Relaxed structures from a DFT study of N on O's site in HfO2 (Pca21); on the O site with 3 Hf at a mean 2.10 Å

They can include metastable forms, forms that only their symmetry keeps from distorting, and reference structures, such as a clean host or a free molecule. Many lattices were held, and may come from another functional. Learned potentials proposed many of the starting structures, and made any amorphous part.

A supercell with the defect (48 Hf, 1 N and 95 O atoms, charge +2, net moment 1 μB), relaxed in HSE06:
144
Lattice="-5.2461 -10.0602 5.0588 -5.2461 5.0301 -10.1176 5.2461 -5.0301 -10.1176" pbc="T T T"
Hf -0.153 -1.108 -17.803
O -1.365 -4.911 -16.488
O -1.37 0.163 -16.434
N -2.39 -2.673 -16.087
O -1.045 -2.373 -15.94
Hf -2.443 -6.191 -15.174
Hf 0.233 -3.994 -15.15
Hf -2.493 -0.889 -14.991
O -3.867 -5.211 -13.919
O -1.238 -4.828 -13.916
O -1.187 0.258 -13.873
O -3.872 -0.072 -13.815
O -4.457 -2.779 -13.523
O -4.54 -7.903 -13.359
O -1.929 -7.193 -13.371
O 0.696 -2.857 -13.403
O -1.92 -2.107 -13.34
Hf -2.787 -8.882 -12.639
Hf -5.423 -6.237 -12.616
Hf -0.187 -6.223 -12.624
Hf -2.796 -3.837 -12.648
Hf 2.443 -3.846 -12.646
Hf -0.164 -1.179 -12.609
Hf -2.802 1.272 -12.549
O -4.057 -10.281 -11.382
O -1.424 -9.872 -11.367
O -4.032 -5.206 -11.396
O 1.21 -5.215 -11.387
O -1.414 -4.838 -11.386
O 3.837 -4.804 -11.385
O -1.42 0.194 -11.366
O -4.053 -0.161 -11.347
O 1.906 -2.858 -10.854
O -3.355 -2.835 -10.883
O -5.965 -2.198 -10.875
O -3.323 -7.89 -10.845
O -5.953 -7.202 -10.823
O -0.704 -7.203 -10.833
O -0.707 -2.172 -10.825
O -3.343 2.203 -10.792
Hf -2.458 -11.237 -10.101
Hf -5.037 -8.865 -10.112
Hf 0.17 -8.892 -10.107
Hf -2.444 -6.196 -10.109
Hf 2.79 -6.198 -10.139
Hf -5.077 -3.871 -10.118
Hf 0.164 -3.86 -10.105
Hf -2.466 -1.166 -10.11
Hf -5.089 1.199 -10.108
O -3.83 -5.222 -8.864
O -6.462 -4.838 -8.86
O -1.211 -4.847 -8.856
O 4.028 -4.82 -8.872
O -6.452 0.152 -8.894
O -1.226 0.202 -8.853
O -3.837 -10.242 -8.849
O -1.209 -9.868 -8.836
O 1.417 -5.221 -8.837
O -3.842 -0.175 -8.838
O 3.395 -7.217 -8.406
O -1.911 -12.218 -8.292
O -4.518 -7.868 -8.311
O 0.784 -7.893 -8.29
O -7.167 -7.162 -8.284
O -1.882 -7.208 -8.31
O -4.523 -2.88 -8.321
O 0.714 -2.862 -8.299
O -7.149 -2.178 -8.333
O -1.918 -2.173 -8.313
O -4.555 2.18 -8.293
Hf 2.546 -8.959 -7.744
Hf -0.166 -11.217 -7.572
Hf -2.797 -8.878 -7.58
Hf -5.408 -6.185 -7.588
Hf -0.149 -6.217 -7.593
Hf -2.78 -3.871 -7.584
Hf 2.444 -3.854 -7.571
Hf -8.044 -3.847 -7.597
Hf -5.398 -1.215 -7.593
Hf -0.184 -1.163 -7.601
Hf -2.8 1.184 -7.591
O -4.044 -10.237 -6.312
O 1.238 -10.019 -6.321
O -1.444 -9.887 -6.304
O -9.267 -5.187 -6.322
O -4.017 -5.227 -6.329
O 1.224 -5.239 -6.266
O -1.387 -4.862 -6.323
O -6.643 -4.816 -6.324
O -3.991 -0.235 -6.322
O -1.414 0.2 -6.325
O -0.69 -12.179 -5.751
O -3.305 -7.888 -5.77
O -5.961 -7.196 -5.789
O -0.596 -7.235 -5.797
O -3.315 -2.881 -5.775
O -8.6 -2.792 -5.816
O -5.941 -2.179 -5.764
O -0.705 -2.161 -5.79
O -3.449 2.2 -5.785
O 1.935 -2.894 -5.746
Hf 0.171 -13.882 -5.075
Hf -7.674 -6.169 -5.054
Hf -2.434 -6.204 -5.052
Hf -5.059 -3.863 -5.055
Hf -2.433 -1.196 -5.064
Hf -2.491 -11.254 -5.047
Hf 0.03 -8.963 -4.982
Hf -5.08 -8.874 -5.049
Hf 0.146 -3.819 -5.033
O -3.854 -10.25 -3.79
O -1.25 -9.903 -3.765
O -9.099 -5.211 -3.803
O -3.823 -5.232 -3.801
O -1.209 -4.855 -3.791
O -6.464 -4.835 -3.788
O -3.857 -0.209 -3.799
O -1.242 0.198 -3.799
O -7.174 -7.188 -3.251
O -1.875 -7.244 -3.278
O -1.917 -2.171 -3.257
O -1.925 -12.244 -3.239
O -4.543 -7.884 -3.246
O -4.547 -2.868 -3.238
O 0.703 -2.8 -3.241
Hf -2.823 -8.893 -2.512
Hf -5.43 -6.206 -2.518
Hf -0.175 -6.197 -2.509
Hf -2.802 -3.855 -2.527
Hf -0.18 -1.137 -2.525
O -4.041 -10.263 -1.262
O -1.419 -9.881 -1.264
O -4.048 -5.216 -1.271
O -1.422 -4.853 -1.277
O -3.359 -7.896 -0.734
O -5.998 -7.216 -0.726
O -3.327 -2.871 -0.713
O -0.706 -2.149 -0.746
Hf -2.463 -11.226 0.013
Hf -5.094 -8.89 0.006
Hf -2.457 -6.236 -0.031
O -3.854 -5.28 1.238
O -3.845 -10.225 1.258
O -4.556 -7.884 1.818
